Relaxed structures: Co(0001) on AlF3(11−20) (rhombohedral trifluoride structure)

The metal film is strained to fit the substrate, and the learned potential PET-MAD placed it. DFT then relaxed the substrate's upper half and the film's two nearest planes, with the rest of the film rigid.

The substrate's slab alone (16 Al and 48 F atoms), relaxed in r2SCAN+rVV10:
64
Lattice="-6.65 4.9942 0 -7.2175 -4.9942 0 0 0 29.2248" pbc="T T F"
F -6.466 -0.872 5.501
F -10.87 0.873 5.5
F -3.936 0.872 5.5
F -6.182 4.122 5.501
F -8.668 0 6.392
F -1.734 0 6.392
Al -6.921 -0.057 6.851
Al -10.415 0.057 6.85
Al -3.481 0.057 6.85
Al -6.637 4.937 6.851
F -12.135 0 7.476
F -5.201 0 7.476
F -7.426 -3.464 7.646
F -10.193 -1.53 7.646
F -3.259 -1.53 7.646
F -7.142 1.531 7.646
F -7.367 -1.031 8.249
F -9.968 1.031 8.248
F -3.035 1.031 8.248
F -7.083 3.963 8.249
F -5.343 -2.497 8.707
F -5.059 2.497 8.707
Al -10.549 -2.469 9.167
Al -7.069 -2.525 9.167
Al -3.616 -2.469 9.167
Al -6.786 2.47 9.167
F -8.809 -2.497 9.636
F -8.526 2.497 9.636
F -6.81 -3.998 10.129
F -10.808 -0.996 10.129
F -3.874 -0.996 10.129
F -6.526 0.996 10.129
F -6.693 -1.528 10.637
F -10.642 1.528 10.637
F -3.709 1.528 10.637
F -6.409 3.466 10.637
F -8.668 0 11.107
F -1.734 0 11.107
Al -10.405 0.032 11.578
Al -6.93 -0.032 11.578
Al -3.472 0.032 11.578
Al -6.646 4.962 11.578
F -12.134 0 12.027
F -5.201 0 12.027
F -7.51 -3.532 12.497
F -10.109 -1.462 12.498
F -3.175 -1.462 12.498
F -7.226 1.462 12.497
F -7.283 -0.965 13.104
F -10.052 0.965 13.104
F -3.118 0.965 13.104
F -6.999 4.029 13.104
F -5.342 -2.497 13.265
F -5.059 2.497 13.265
Al -7.062 -2.557 13.893
Al -10.556 -2.439 13.894
Al -3.622 -2.439 13.894
Al -6.778 2.438 13.893
F -8.809 -2.497 14.355
F -8.525 2.497 14.355
F -6.605 -3.382 15.238
F -11.014 -1.617 15.241
F -4.08 -1.617 15.241
F -6.322 1.612 15.238

The strained film alone (56 Co atoms), relaxed in r2SCAN+rVV10:
56
Lattice="-6.65 4.9942 0 -7.2175 -4.9942 0 0 0 29.2248" pbc="T T F"
Co -8.034 -4.139 17.457
Co -3.991 -2.712 17.457
Co -6.447 -2.355 17.457
Co -8.903 -1.998 17.457
Co -11.359 -1.642 17.457
Co -2.404 -0.928 17.457
Co -4.86 -0.571 17.457
Co -7.316 -0.215 17.457
Co -9.772 0.142 17.457
Co -12.228 0.499 17.457
Co -3.273 1.212 17.457
Co -5.729 1.569 17.457
Co -8.185 1.926 17.457
Co -6.598 3.709 17.457
Co -5.293 -3.113 19.434
Co -7.75 -2.756 19.434
Co -10.206 -2.399 19.434
Co -3.706 -1.329 19.434
Co -6.162 -0.972 19.434
Co -8.618 -0.615 19.434
Co -11.074 -0.259 19.434
Co -13.53 0.098 19.434
Co -2.119 0.455 19.434
Co -4.575 0.811 19.434
Co -7.031 1.168 19.434
Co -9.487 1.525 19.434
Co -5.444 2.952 19.434
Co -7.9 3.308 19.434
Co -8.063 -4.165 21.517
Co -4.02 -2.739 21.517
Co -6.476 -2.382 21.517
Co -8.932 -2.025 21.517
Co -11.389 -1.668 21.517
Co -2.433 -0.955 21.517
Co -4.889 -0.598 21.517
Co -7.345 -0.241 21.517
Co -9.801 0.115 21.517
Co -12.257 0.472 21.517
Co -3.302 1.185 21.517
Co -5.758 1.542 21.517
Co -8.214 1.899 21.517
Co -6.627 3.683 21.517
Co -5.368 -3.214 23.52
Co -7.824 -2.857 23.52
Co -10.28 -2.501 23.52
Co -3.781 -1.431 23.52
Co -6.237 -1.074 23.52
Co -8.693 -0.717 23.52
Co -11.149 -0.36 23.52
Co -13.605 -0.004 23.52
Co -2.194 0.353 23.52
Co -4.65 0.71 23.52
Co -7.106 1.067 23.52
Co -9.562 1.423 23.52
Co -5.519 2.85 23.52
Co -7.975 3.207 23.52
